Relaxed structures from a DFT study of SiCl2I2 adsorbed on Si-terminated MnP-type RhSi(011) (axes b < a < c)

They can include metastable forms and reference structures, such as a clean host or a free molecule. Learned potentials proposed many of the starting structures, and made any amorphous part.

A slab (Cl2I2Rh48Si49), relaxed in rev-vdW-DF2 with the first 48 atoms held:
101
Lattice="13.2151 0 0 -5.5688 11.9845 0 0 0 25" pbc="T T F"
Si 12.645 1.027 6
Si 5.431 1.414 6
Si 7.949 4.023 6
Si 0.735 4.41 6
Si 3.253 7.019 6
Si 9.255 7.406 6
Si -1.443 10.016 6
Si 4.559 10.403 6
Rh 10.353 0.718 6.726
Rh 1.421 2.201 6.726
Rh 5.657 3.714 6.726
Rh 9.94 5.197 6.726
Rh 0.961 6.71 6.726
Rh 5.244 8.194 6.726
Rh -3.735 9.707 6.726
Rh 0.548 11.19 6.726
Rh 3.475 0.243 6.992
Rh 7.711 1.756 6.992
Rh -1.221 3.239 6.992
Rh 3.015 4.752 6.992
Rh 7.298 6.235 6.992
Rh -1.681 7.748 6.992
Rh 2.602 9.231 6.992
Rh 6.838 10.744 6.992
Si 3.701 2.543 7.718
Si 9.702 2.93 7.718
Si -0.995 5.539 7.718
Si 5.006 5.926 7.718
Si 7.524 8.535 7.718
Si 0.31 8.922 7.718
Si 2.828 11.531 7.718
Si -4.386 11.918 7.718
Si 0.161 2.173 8.795
Si 6.162 2.559 8.795
Si 8.68 5.169 8.795
Si 1.466 5.556 8.795
Si 3.984 8.165 8.795
Si -3.23 8.552 8.795
Si -0.712 11.161 8.795
Si 5.289 11.548 8.795
Rh 6.848 0.35 9.521
Rh 11.084 1.863 9.521
Rh 2.152 3.346 9.521
Rh 6.388 4.859 9.521
Rh -2.544 6.343 9.521
Rh 1.692 7.856 9.521
Rh 5.975 9.339 9.521
Rh -3.004 10.852 9.521
Rh 4.214 1.396 9.735
Rh 8.446 2.915 9.733
Rh -0.473 4.394 9.726
Rh 3.747 5.918 9.736
Rh 8.045 7.388 9.73
Rh -0.949 8.909 9.731
Rh 3.347 10.383 9.733
Rh 7.57 11.908 9.724
Si 9.138 0.688 10.52
Si 1.906 1.089 10.524
Si 4.429 3.704 10.484
Si 10.447 4.086 10.478
Si -0.264 6.701 10.488
Si 5.753 7.076 10.483
Si 8.261 9.697 10.472
Si 1.054 10.074 10.485
Si 11.719 0.813 11.642
Si 4.751 9.477 11.645
Si 5.614 0.479 11.652
Si 0.936 3.475 11.658
Si 7.021 3.803 11.658
Si 9.453 6.475 11.661
Si 2.323 6.806 11.666
Si -2.367 9.799 11.656
Rh 6.86 10.586 12.238
Rh 3.318 0.189 12.281
Rh 7.723 1.589 12.271
Rh -1.368 3.195 12.26
Rh 3.027 4.593 12.278
Rh 7.149 6.177 12.267
Rh -1.667 7.591 12.274
Rh 2.458 9.181 12.277
Rh 5.031 2.655 12.507
Rh 9.243 4.189 12.507
Rh 0.334 5.653 12.512
Rh 4.549 7.184 12.508
Rh 8.852 8.647 12.501
Rh -0.148 10.168 12.51
Rh 0.712 1.194 12.612
Rh 4.178 11.646 12.612
Si 9.932 1.993 13.02
Si 5.256 4.965 13.041
Si 6.554 8.35 13.028
Si -4.126 10.942 13.042
Si 1.829 11.361 13.039
Si 2.744 2.365 13.053
Si -1.973 5.365 13.051
Si 0.56 7.96 13.056
I -0.435 1.609 15.395
I 4.55 10.574 15.437
Cl 8.105 10.145 16.471
Si 6.565 11.502 16.572
Cl 6.135 11.871 18.546

A slab (Cl2I2Rh48Si49), relaxed in rev-vdW-DF2 with the first 48 atoms held:
101
Lattice="13.2151 0 0 -5.5688 11.9845 0 0 0 25" pbc="T T F"
Si 12.645 1.027 6
Si 5.431 1.414 6
Si 7.949 4.023 6
Si 0.735 4.41 6
Si 3.253 7.019 6
Si 9.255 7.406 6
Si -1.443 10.016 6
Si 4.559 10.403 6
Rh 10.353 0.718 6.726
Rh 1.421 2.201 6.726
Rh 5.657 3.714 6.726
Rh 9.94 5.197 6.726
Rh 0.961 6.71 6.726
Rh 5.244 8.194 6.726
Rh -3.735 9.707 6.726
Rh 0.548 11.19 6.726
Rh 3.475 0.243 6.992
Rh 7.711 1.756 6.992
Rh -1.221 3.239 6.992
Rh 3.015 4.752 6.992
Rh 7.298 6.235 6.992
Rh -1.681 7.748 6.992
Rh 2.602 9.231 6.992
Rh 6.838 10.744 6.992
Si 3.701 2.543 7.718
Si 9.702 2.93 7.718
Si -0.995 5.539 7.718
Si 5.006 5.926 7.718
Si 7.524 8.535 7.718
Si 0.31 8.922 7.718
Si 2.828 11.531 7.718
Si -4.386 11.918 7.718
Si 0.161 2.173 8.795
Si 6.162 2.559 8.795
Si 8.68 5.169 8.795
Si 1.466 5.556 8.795
Si 3.984 8.165 8.795
Si -3.23 8.552 8.795
Si -0.712 11.161 8.795
Si 5.289 11.548 8.795
Rh 6.848 0.35 9.521
Rh 11.084 1.863 9.521
Rh 2.152 3.346 9.521
Rh 6.388 4.859 9.521
Rh -2.544 6.343 9.521
Rh 1.692 7.856 9.521
Rh 5.975 9.339 9.521
Rh -3.004 10.852 9.521
Rh 4.214 1.396 9.735
Rh 8.446 2.915 9.733
Rh -0.472 4.394 9.726
Rh 3.747 5.918 9.736
Rh 8.046 7.388 9.73
Rh -0.949 8.91 9.731
Rh 3.347 10.383 9.733
Rh 7.57 11.908 9.724
Si 9.139 0.688 10.52
Si 1.906 1.089 10.525
Si 4.429 3.704 10.484
Si 10.447 4.086 10.479
Si -0.264 6.701 10.488
Si 5.753 7.076 10.483
Si 8.262 9.697 10.472
Si 1.054 10.074 10.485
Si 11.719 0.814 11.642
Si 4.751 9.477 11.645
Si 5.614 0.479 11.651
Si 0.936 3.476 11.657
Si 7.021 3.803 11.658
Si 9.453 6.476 11.661
Si 2.323 6.806 11.665
Si -2.367 9.799 11.656
Rh 6.86 10.587 12.239
Rh 3.318 0.19 12.283
Rh 7.723 1.589 12.271
Rh -1.369 3.196 12.26
Rh 3.027 4.593 12.278
Rh 7.149 6.177 12.267
Rh -1.667 7.591 12.274
Rh 2.458 9.181 12.277
Rh 5.032 2.655 12.507
Rh 9.243 4.189 12.507
Rh 0.334 5.654 12.512
Rh 4.549 7.184 12.508
Rh 8.852 8.648 12.501
Rh -0.148 10.168 12.511
Rh 0.712 1.196 12.612
Rh 4.178 11.646 12.613
Si 9.932 1.994 13.021
Si 5.257 4.965 13.041
Si 6.554 8.35 13.027
Si -4.126 10.943 13.043
Si 1.829 11.362 13.04
Si 2.744 2.366 13.053
Si -1.973 5.365 13.051
Si 0.56 7.96 13.057
I -0.426 1.613 15.399
I 4.553 10.58 15.433
Cl 8.111 10.14 16.455
Si 6.574 11.5 16.563
Cl 6.149 11.865 18.54

A slab (Cl2I2Rh48Si49), relaxed in rev-vdW-DF2 with the first 48 atoms held:
101
Lattice="13.2151 0 0 -5.5688 11.9845 0 0 0 25" pbc="T T F"
Si 12.645 1.027 6
Si 5.431 1.414 6
Si 7.949 4.023 6
Si 0.735 4.41 6
Si 3.253 7.019 6
Si 9.255 7.406 6
Si -1.443 10.016 6
Si 4.559 10.403 6
Rh 10.353 0.718 6.726
Rh 1.421 2.201 6.726
Rh 5.657 3.714 6.726
Rh 9.94 5.197 6.726
Rh 0.961 6.71 6.726
Rh 5.244 8.194 6.726
Rh -3.735 9.707 6.726
Rh 0.548 11.19 6.726
Rh 3.475 0.243 6.992
Rh 7.711 1.756 6.992
Rh -1.221 3.239 6.992
Rh 3.015 4.752 6.992
Rh 7.298 6.235 6.992
Rh -1.681 7.748 6.992
Rh 2.602 9.231 6.992
Rh 6.838 10.744 6.992
Si 3.701 2.543 7.718
Si 9.702 2.93 7.718
Si -0.995 5.539 7.718
Si 5.006 5.926 7.718
Si 7.524 8.535 7.718
Si 0.31 8.922 7.718
Si 2.828 11.531 7.718
Si -4.386 11.918 7.718
Si 0.161 2.173 8.795
Si 6.162 2.559 8.795
Si 8.68 5.169 8.795
Si 1.466 5.556 8.795
Si 3.984 8.165 8.795
Si -3.23 8.552 8.795
Si -0.712 11.161 8.795
Si 5.289 11.548 8.795
Rh 6.848 0.35 9.521
Rh 11.084 1.863 9.521
Rh 2.152 3.346 9.521
Rh 6.388 4.859 9.521
Rh -2.544 6.343 9.521
Rh 1.692 7.856 9.521
Rh 5.975 9.339 9.521
Rh -3.004 10.852 9.521
Rh 4.222 1.395 9.728
Rh 8.442 2.92 9.732
Rh -0.478 4.389 9.731
Rh 3.747 5.918 9.723
Rh 8.042 7.388 9.732
Rh -0.948 8.906 9.734
Rh 3.351 10.386 9.73
Rh 7.57 11.91 9.734
Si 9.126 0.71 10.487
Si 1.929 1.084 10.48
Si 4.437 3.705 10.471
Si 10.445 4.082 10.486
Si -0.255 6.681 10.524
Si 5.748 7.078 10.493
Si 8.252 9.697 10.485
Si 1.055 10.075 10.479
Si 0.921 3.486 11.644
Si 5.626 0.48 11.661
Si 11.71 0.812 11.665
Si 7.019 3.808 11.665
Si 9.439 6.473 11.657
Si 2.315 6.803 11.652
Si 4.752 9.469 11.664
Si -2.376 9.791 11.66
Rh 3.029 4.589 12.234
Rh 3.32 0.181 12.262
Rh 7.719 1.597 12.274
Rh -1.37 3.185 12.276
Rh 7.142 6.178 12.277
Rh -1.67 7.583 12.278
Rh 2.447 9.178 12.262
Rh 6.846 10.585 12.272
Rh 0.721 1.189 12.504
Rh 5.025 2.653 12.497
Rh 9.242 4.177 12.511
Rh 4.54 7.175 12.518
Rh 8.845 8.646 12.509
Rh -0.153 10.178 12.504
Rh 4.152 11.646 12.511
Rh 0.348 5.653 12.616
Si 2.725 2.355 13.019
Si 5.247 4.958 13.05
Si -1.995 5.367 13.043
Si 0.545 7.985 13.041
Si 6.544 8.353 13.05
Si -4.142 10.955 13.042
Si 1.847 11.351 13.046
Si 9.946 1.967 13.057
I 0.784 4.59 15.421
Cl 3.107 7.443 15.663
I 4.73 4.252 16.495
Si 2.711 5.649 16.578
Cl 2.21 5.984 18.538

A slab (Cl2I2Rh48Si49), relaxed in rev-vdW-DF2 with the first 48 atoms held:
101
Lattice="13.2151 0 0 -5.5688 11.9845 0 0 0 25" pbc="T T F"
Si 12.645 1.027 6
Si 5.431 1.414 6
Si 7.949 4.023 6
Si 0.735 4.41 6
Si 3.253 7.019 6
Si 9.255 7.406 6
Si -1.443 10.016 6
Si 4.559 10.403 6
Rh 10.353 0.718 6.726
Rh 1.421 2.201 6.726
Rh 5.657 3.714 6.726
Rh 9.94 5.197 6.726
Rh 0.961 6.71 6.726
Rh 5.244 8.194 6.726
Rh -3.735 9.707 6.726
Rh 0.548 11.19 6.726
Rh 3.475 0.243 6.992
Rh 7.711 1.756 6.992
Rh -1.221 3.239 6.992
Rh 3.015 4.752 6.992
Rh 7.298 6.235 6.992
Rh -1.681 7.748 6.992
Rh 2.602 9.231 6.992
Rh 6.838 10.744 6.992
Si 3.701 2.543 7.718
Si 9.702 2.93 7.718
Si -0.995 5.539 7.718
Si 5.006 5.926 7.718
Si 7.524 8.535 7.718
Si 0.31 8.922 7.718
Si 2.828 11.531 7.718
Si -4.386 11.918 7.718
Si 0.161 2.173 8.795
Si 6.162 2.559 8.795
Si 8.68 5.169 8.795
Si 1.466 5.556 8.795
Si 3.984 8.165 8.795
Si -3.23 8.552 8.795
Si -0.712 11.161 8.795
Si 5.289 11.548 8.795
Rh 6.848 0.35 9.521
Rh 11.084 1.863 9.521
Rh 2.152 3.346 9.521
Rh 6.388 4.859 9.521
Rh -2.544 6.343 9.521
Rh 1.692 7.856 9.521
Rh 5.975 9.339 9.521
Rh -3.004 10.852 9.521
Rh 4.22 1.395 9.747
Rh 8.443 2.92 9.734
Rh -0.473 4.392 9.733
Rh 3.745 5.915 9.731
Rh 8.047 7.389 9.735
Rh -0.949 8.913 9.73
Rh 3.345 10.386 9.726
Rh 7.571 11.909 9.728
Si 9.126 0.708 10.481
Si 1.927 1.083 10.49
Si 4.428 3.711 10.48
Si 10.45 4.08 10.49
Si -0.267 6.703 10.477
Si 5.749 7.076 10.483
Si 8.249 9.698 10.472
Si 1.036 10.075 10.512
Si 5.634 0.465 11.647
Si -2.374 9.776 11.632
Si 11.719 0.81 11.661
Si 0.927 3.464 11.661
Si 7.022 3.795 11.666
Si 9.449 6.452 11.663
Si 2.306 6.801 11.674
Si 4.737 9.454 11.657
Rh -1.676 7.569 12.25
Rh 2.44 9.171 12.248
Rh 3.33 0.155 12.301
Rh 7.72 1.581 12.275
Rh -1.37 3.174 12.277
Rh 3.019 4.587 12.271
Rh 7.143 6.168 12.264
Rh 6.839 10.572 12.252
Rh 0.73 1.171 12.517
Rh 5.02 2.641 12.49
Rh 9.245 4.172 12.511
Rh 0.322 5.635 12.486
Rh 4.539 7.164 12.508
Rh 8.845 8.633 12.486
Rh 4.163 11.637 12.498
Rh -0.161 10.167 12.615
Si 9.949 1.957 13.045
Si 2.718 2.361 13.047
Si 5.249 4.951 13.037
Si 6.537 8.343 13.039
Si -4.165 10.934 13.033
Si 1.885 11.332 13.041
Si -1.976 5.355 13.072
Si 0.553 7.94 13.108
I -1.309 10.87 15.084
I 0.882 7.45 15.953
Cl 2.187 10.876 16.492
Si 0.41 9.837 16.686
Cl -0.122 9.815 18.678

A slab (Cl2I2Rh48Si49), relaxed in rev-vdW-DF2 with the first 48 atoms held:
101
Lattice="13.2151 0 0 -5.5688 11.9845 0 0 0 25" pbc="T T F"
Si 12.645 1.027 6
Si 5.431 1.414 6
Si 7.949 4.023 6
Si 0.735 4.41 6
Si 3.253 7.019 6
Si 9.255 7.406 6
Si -1.443 10.016 6
Si 4.559 10.403 6
Rh 10.353 0.718 6.726
Rh 1.421 2.201 6.726
Rh 5.657 3.714 6.726
Rh 9.94 5.197 6.726
Rh 0.961 6.71 6.726
Rh 5.244 8.194 6.726
Rh -3.735 9.707 6.726
Rh 0.548 11.19 6.726
Rh 3.475 0.243 6.992
Rh 7.711 1.756 6.992
Rh -1.221 3.239 6.992
Rh 3.015 4.752 6.992
Rh 7.298 6.235 6.992
Rh -1.681 7.748 6.992
Rh 2.602 9.231 6.992
Rh 6.838 10.744 6.992
Si 3.701 2.543 7.718
Si 9.702 2.93 7.718
Si -0.995 5.539 7.718
Si 5.006 5.926 7.718
Si 7.524 8.535 7.718
Si 0.31 8.922 7.718
Si 2.828 11.531 7.718
Si -4.386 11.918 7.718
Si 0.161 2.173 8.795
Si 6.162 2.559 8.795
Si 8.68 5.169 8.795
Si 1.466 5.556 8.795
Si 3.984 8.165 8.795
Si -3.23 8.552 8.795
Si -0.712 11.161 8.795
Si 5.289 11.548 8.795
Rh 6.848 0.35 9.521
Rh 11.084 1.863 9.521
Rh 2.152 3.346 9.521
Rh 6.388 4.859 9.521
Rh -2.544 6.343 9.521
Rh 1.692 7.856 9.521
Rh 5.975 9.339 9.521
Rh -3.004 10.852 9.521
Rh 4.222 1.397 9.73
Rh 8.441 2.919 9.732
Rh -0.477 4.388 9.728
Rh 3.746 5.918 9.728
Rh 8.042 7.388 9.731
Rh -0.947 8.907 9.734
Rh 3.351 10.386 9.729
Rh 7.57 11.91 9.734
Si 9.127 0.71 10.488
Si 1.928 1.085 10.481
Si 4.434 3.706 10.479
Si 10.446 4.082 10.48
Si -0.251 6.678 10.527
Si 5.749 7.079 10.487
Si 8.251 9.697 10.485
Si 1.058 10.073 10.473
Si 0.925 3.493 11.646
Si 5.626 0.485 11.662
Si 11.71 0.813 11.664
Si 7.019 3.805 11.66
Si 9.436 6.476 11.651
Si 2.31 6.803 11.664
Si 4.748 9.47 11.664
Si -2.381 9.79 11.658
Rh 3.32 0.181 12.26
Rh 7.72 1.596 12.274
Rh -1.37 3.187 12.268
Rh 3.03 4.594 12.253
Rh 7.143 6.178 12.271
Rh -1.671 7.581 12.268
Rh 2.444 9.175 12.258
Rh 6.845 10.587 12.271
Rh 0.721 1.193 12.507
Rh 5.026 2.656 12.508
Rh 9.24 4.176 12.505
Rh 4.542 7.176 12.51
Rh 8.843 8.647 12.511
Rh -0.158 10.179 12.489
Rh 4.152 11.647 12.512
Rh 0.343 5.655 12.634
Si 2.726 2.355 13.019
Si 5.255 4.96 13.04
Si -2.005 5.372 13.031
Si 6.54 8.355 13.046
Si -4.144 10.958 13.043
Si 1.845 11.347 13.044
Si 9.948 1.969 13.057
Si 0.54 7.99 13.064
I 0.624 4.549 15.408
Cl 3.578 6.733 15.953
I 0.353 8.393 16.457
Si 1.707 6.362 16.695
Cl 1.853 5.832 18.668
